Relaxed structures from a DFT study of atomic Cl adsorbed on fluorinated bixbyite In2O3(111), with 10.1 F per nm²

They can include metastable forms and reference structures, such as a clean host or a free molecule. Learned potentials proposed many of the starting structures, and made any amorphous part.

A slab (ClF18In48O63, net moment 1 μB), relaxed in r2SCAN+rVV10 with the first 40 atoms held:
130
Lattice="14.3236 0 0 -7.1618 12.4046 0 0 0 26" pbc="T T F"
O -0.072 6.263 5
O 1.769 9.211 5
O -1.705 9.331 5
O 3.417 6.011 5.369
O -3.668 6.436 5.37
O 0.243 12.359 5.369
O 10.505 0.03 5.508
O 8.788 2.981 5.468
O 1.933 3.287 5.507
O 5.347 3.3 5.468
O 7.343 6.12 5.468
O 9.039 9.083 5.508
In -0.003 8.268 5.784
In 6.966 1.944 5.857
In 9.152 5.06 5.857
In 5.36 5.396 5.857
In -1.804 5.543 5.966
In 3.259 8.071 5.965
In -1.462 11.191 5.966
In 10.611 2.016 6.104
In 3.6 2.203 6.105
In 1.517 5.307 6.093
In 7.268 8.181 6.105
In -3.327 8.433 6.094
In 1.802 11.065 6.093
In 0.326 2.225 6.333
In -5.4 11.005 6.333
In 5.066 11.575 6.333
O 1.904 0.682 6.372
O 12.775 1.308 6.37
O 6.798 10.41 6.373
O 5.116 0.781 6.595
O 11.085 4.04 6.595
O 5.277 7.579 6.595
O -0.346 4.232 6.854
O 3.665 9.989 6.854
O -3.326 10.585 6.854
O 1.596 7.308 7.069
O -1.633 7.364 7.07
O 0.03 10.133 7.069
O 7.233 2.193 7.929
O 5.445 5.038 7.943
O 8.8 5.144 7.918
O 10.556 1.807 8.205
O 3.456 2.372 8.226
O 7.455 8.182 8.231
O -3.916 8.29 8.318
O 1.941 4.9 8.371
O 1.951 11.593 8.355
O 0.313 2.004 8.487
O -5.623 11.142 8.472
O 5.296 11.671 8.471
In 10.536 4.036 8.748
In 2.049 0.835 8.835
In 5.364 1.272 8.762
In 12.589 1.345 8.776
In 5.617 7.087 8.802
In 6.853 10.19 8.845
In 7.168 4.082 8.969
In 0.026 4.186 8.981
In -3.635 10.3 8.993
In 3.535 10.325 8.983
In 8.733 1.15 9.074
In 1.794 6.972 9.118
In 8.955 6.951 9.088
In -2.037 7.406 9.119
In 3.804 4.278 9.163
In 0.202 10.459 9.158
O -1.926 3.395 9.546
O 5.149 9.042 9.513
O -0.25 6.32 9.586
O -1.661 9.504 9.572
O -3.235 12.354 9.551
O 6.864 0.093 9.718
O 10.829 5.917 9.74
O 1.783 9.037 9.742
O 3.834 6.457 9.774
O 5.511 3.074 9.946
O 8.939 3.253 9.932
O 7.101 5.922 9.966
O 1.688 0.76 10.9
O 12.739 0.916 10.869
O 7.134 10.41 10.966
O 9.134 0.838 11.104
O 0.209 4.014 11.116
O 8.938 7.583 11.093
O -3.959 10.215 11.136
O 3.67 10.76 11.08
O 3.406 4.143 11.278
F 1.752 6.35 11.292
O -1.939 7.474 11.467
O 0.028 10.459 11.586
In -1.555 2.94 11.67
F 5.896 7.459 11.651
In -0.306 6.163 11.793
In -1.961 9.525 11.768
In 5.277 9.498 11.753
In -3.751 12.311 11.759
In 7.312 0.106 11.921
In -3.725 6.483 11.907
In 1.923 9.492 11.928
In -7.118 12.37 11.851
In 10.907 0.207 12.043
O 5.329 0.983 11.975
In 9.18 2.962 12.037
In 5.076 3.124 12.049
F 7.143 3.675 11.973
In 7.498 6.04 12.04
In 3.8 6.345 11.968
F -2.117 4.965 12.319
In 8.676 9.282 12.298
O 3.576 8.359 12.446
In 1.724 3.661 12.521
O 9.292 5.017 12.465
O 11.053 2.242 12.608
F 0.439 8.032 12.635
F 5.51 5.285 12.732
F 0.04 2.007 12.912
F 2.884 1.989 12.903
F -5.501 11.415 13.03
F 5.467 11.764 13.024
F -3.767 8.421 13.118
F -2.392 11.101 13.059
F 2.131 11.357 13.103
F 8.041 1.572 13.264
F 6.767 9.503 13.277
F 0.338 5.029 13.455
F 2.915 5.169 13.53
F 8.073 7.386 13.5
Cl 5.37 2.223 14.302

A slab (ClF18In48O63, net moment 1 μB), relaxed in r2SCAN+rVV10 with the first 40 atoms held:
130
Lattice="14.3236 0 0 -7.1618 12.4046 0 0 0 26" pbc="T T F"
O -0.072 6.263 5
O 1.769 9.211 5
O -1.705 9.331 5
O 3.417 6.011 5.369
O -3.668 6.436 5.37
O 0.243 12.359 5.369
O 10.505 0.03 5.508
O 8.788 2.981 5.468
O 1.933 3.287 5.507
O 5.347 3.3 5.468
O 7.343 6.12 5.468
O 9.039 9.083 5.508
In -0.003 8.268 5.784
In 6.966 1.944 5.857
In 9.152 5.06 5.857
In 5.36 5.396 5.857
In -1.804 5.543 5.966
In 3.259 8.071 5.965
In -1.462 11.191 5.966
In 10.611 2.016 6.104
In 3.6 2.203 6.105
In 1.517 5.307 6.093
In 7.268 8.181 6.105
In -3.327 8.433 6.094
In 1.802 11.065 6.093
In 0.326 2.225 6.333
In -5.4 11.005 6.333
In 5.066 11.575 6.333
O 1.904 0.682 6.372
O 12.775 1.308 6.37
O 6.798 10.41 6.373
O 5.116 0.781 6.595
O 11.085 4.04 6.595
O 5.277 7.579 6.595
O -0.346 4.232 6.854
O 3.665 9.989 6.854
O -3.326 10.585 6.854
O 1.596 7.308 7.069
O -1.633 7.364 7.07
O 0.03 10.133 7.069
O 7.239 2.233 7.913
O 5.45 5.075 7.942
O 8.834 5.208 7.952
O 10.543 1.76 8.198
O 3.446 2.408 8.211
O 7.465 8.189 8.244
O 1.97 11.602 8.348
O 1.896 4.924 8.371
O -3.932 8.291 8.37
O 0.321 1.991 8.49
O -5.608 11.159 8.484
O 5.305 11.662 8.463
In 5.362 1.323 8.737
In 10.508 3.921 8.721
In 12.601 1.324 8.776
In 5.601 7.107 8.801
In 6.869 10.208 8.834
In 2.062 0.864 8.86
In 7.168 4.107 8.97
In -0.005 4.191 8.998
In -3.583 10.32 8.976
In 3.551 10.311 8.975
In 8.715 1.136 9.1
In 3.774 4.328 9.122
In 1.718 6.983 9.148
In -2.039 7.446 9.129
In 8.922 7.003 9.239
In 0.244 10.494 9.151
O 12.383 3.348 9.504
O 10.814 5.871 9.505
O -3.224 12.37 9.473
O -0.314 6.321 9.641
O 5.197 9.053 9.552
O -1.598 9.519 9.569
O 6.84 0.128 9.663
O 3.785 6.508 9.746
O 1.811 9.05 9.72
O 5.483 3.135 9.899
O 8.9 3.208 9.918
O 7.09 5.945 9.986
O 12.773 0.907 10.876
O 1.83 0.904 10.982
O 7.178 10.495 10.954
O 3.708 10.78 11.04
O 0.188 3.981 11.105
O -3.851 10.254 11.1
O 9.08 0.818 11.163
O 3.336 4.232 11.214
O 8.92 7.569 11.27
F 1.613 6.485 11.375
O -2.274 7.448 11.377
O 0.155 10.569 11.502
In -1.57 2.915 11.665
F 5.845 7.395 11.725
In -3.604 12.303 11.681
In 0.122 0.061 11.843
In -1.782 9.437 11.756
In 5.321 9.514 11.771
In 7.135 0.206 11.875
F -2.279 4.878 11.898
In -0.552 6.186 11.877
In 3.736 6.389 11.929
In 1.972 9.579 11.9
O 5.237 1.094 12.021
In 4.963 3.124 11.971
F 7.059 3.585 12.038
In 10.904 0.17 12.088
In 9.151 2.897 12.052
In 7.461 5.978 12.077
In 8.744 9.467 12.14
O 9.289 4.947 12.252
O 3.573 8.407 12.437
In 1.702 3.763 12.515
F 0.08 8.208 12.469
O 11.046 2.186 12.624
F 5.418 5.189 12.725
In 10.41 6.653 12.697
F 0.074 1.998 12.938
F -2.127 11.089 12.94
F -5.443 11.513 13.002
F 5.542 11.633 12.959
F 3.171 2.472 13.208
F 6.913 9.257 13.194
F 2.373 11.285 13.217
F 7.909 1.557 13.314
F -3.986 8.765 13.32
F 0.245 4.996 13.434
F 2.834 5.33 13.508
F 8.328 6.873 13.735
Cl -2.158 6.525 14.339
